Relaxed point defects in Co2Ir (Cm)

Each is one defect in a periodic cell, named by the atoms that it adds and removes. Nearby atoms may have rearranged, and its site needn't be the most stable one. Unless it was free, the lattice is the bulk crystal's, which may come from another functional.

Na in place of one Co atom (Co39Ir20Na, net moment 85.2 μB), relaxed in r2SCAN:
60
Lattice="-3.1958 6.5951 -5.8848 -6.3916 0 -11.7695 -9.4062 0 0.0154" pbc="T T T"
Ir -10.992 5.264 -15.99
Co -8.542 5.248 -15.587
Co -14.712 2.601 -14.052
Co -9.971 3.911 -14.043
Co -14.846 5.207 -13.971
Co -12.124 2.596 -13.709
Co -16.845 3.913 -13.695
Co -12.007 5.152 -13.638
Ir -13.678 1.318 -12.122
Ir -8.974 2.616 -12.082
Ir -13.653 3.944 -12.131
Ir -8.949 5.268 -12.128
Co -11.132 1.307 -11.862
Co -6.395 2.65 -11.773
Co -11.087 3.954 -11.746
Co -15.78 5.28 -11.735
Ir -12.655 0 -10.076
Ir -7.796 1.332 -10.105
Ir -12.527 2.623 -10.107
Ir -7.847 3.969 -10.095
Ir -12.566 5.279 -10.115
Co -5.346 1.347 -9.702
Co -5.335 3.954 -9.743
Co -10.058 5.308 -9.728
Na -10.077 0 -9.626
Co -10.03 2.744 -9.632
Co -6.836 0 -8.159
Co -6.775 2.684 -8.158
Co -11.516 3.995 -8.167
Co -6.762 5.288 -8.182
Co -11.65 1.388 -8.086
Co -4.246 0 -7.815
Co -8.811 1.443 -7.754
Co -13.649 2.682 -7.811
Co -8.928 3.999 -7.824
Co -13.647 5.285 -7.829
Ir -10.42 0 -6.338
Ir -5.753 1.327 -6.243
Ir -10.457 2.651 -6.246
Ir -5.778 3.979 -6.197
Ir -10.482 5.278 -6.237
Co -7.937 5.288 -5.978
Co -7.883 0 -5.86
Co -12.585 1.315 -5.85
Co -7.891 2.641 -5.861
Co -3.199 3.945 -5.888
Ir -4.658 0 -4.219
Ir -9.37 1.316 -4.23
Ir -4.651 2.626 -4.21
Ir -9.331 3.973 -4.222
Co -2.141 0 -3.881
Co -2.139 2.641 -3.858
Co -6.862 1.288 -3.843
Co -6.834 3.851 -3.747
Co -8.309 0 -2.29
Co -3.567 1.307 -2.297
Co -5.744 0 -1.954
Co -10.451 1.31 -1.944
Ir -2.524 0 -0.367
Co -9.406 0 0.01

Na in place of one Ir atom (Co40Ir19Na, net moment 86.4 μB), relaxed in r2SCAN:
60
Lattice="-3.1958 6.5951 -5.8848 -6.3916 0 -11.7695 -9.4062 0 0.0154" pbc="T T T"
Ir -11.048 5.277 -15.981
Co -8.539 5.283 -15.583
Co -14.694 2.599 -14.062
Co -9.987 3.941 -14.053
Co -14.721 5.191 -14.062
Co -12.128 2.591 -13.709
Co -16.838 3.918 -13.71
Co -12.047 5.204 -13.698
Ir -13.653 1.316 -12.11
Ir -8.961 2.636 -12.118
Ir -13.655 3.935 -12.136
Ir -8.949 5.271 -12.139
Co -6.385 0.002 -11.753
Co -6.398 2.618 -11.777
Co -11.098 3.965 -11.753
Co -6.419 5.215 -11.766
Co -11.089 1.315 -11.737
Ir -12.545 0.002 -10.067
Ir -7.853 1.323 -10.096
Ir -12.564 2.647 -10.096
Ir -7.855 3.957 -10.097
Ir -12.548 5.283 -10.079
Co -5.343 1.317 -9.698
Co -10.049 2.661 -9.709
Co -5.343 3.98 -9.749
Co -10.037 5.295 -9.718
Co -10.042 0.003 -9.595
Co -6.809 0.002 -8.159
Co -11.525 1.409 -8.178
Co -6.792 2.659 -8.169
Co -11.498 4.001 -8.177
Co -6.788 5.282 -8.166
Co -13.55 0.003 -7.762
Co -8.851 1.396 -7.812
Co -13.642 2.682 -7.825
Co -8.932 4.008 -7.824
Co -13.638 5.292 -7.802
Na -10.476 0.003 -6.29
Ir -5.753 1.328 -6.254
Ir -10.46 2.665 -6.251
Ir -5.766 3.964 -6.233
Ir -10.457 5.284 -6.226
Co -7.862 0.002 -5.864
Co -3.224 1.384 -5.881
Co -7.903 2.635 -5.868
Co -3.202 3.982 -5.892
Co -7.893 5.285 -5.852
Ir -4.636 0.002 -4.232
Ir -9.352 1.316 -4.195
Ir -4.659 2.643 -4.212
Ir -9.368 3.953 -4.212
Co -2.148 2.619 -3.864
Co -2.163 0.002 -3.784
Co -6.842 1.305 -3.833
Co -6.853 3.939 -3.824
Co -8.299 0.002 -2.274
Co -3.592 1.318 -2.281
Co -5.718 0.002 -1.93
Co -10.441 1.308 -1.917
Ir -2.565 0.002 -0.338
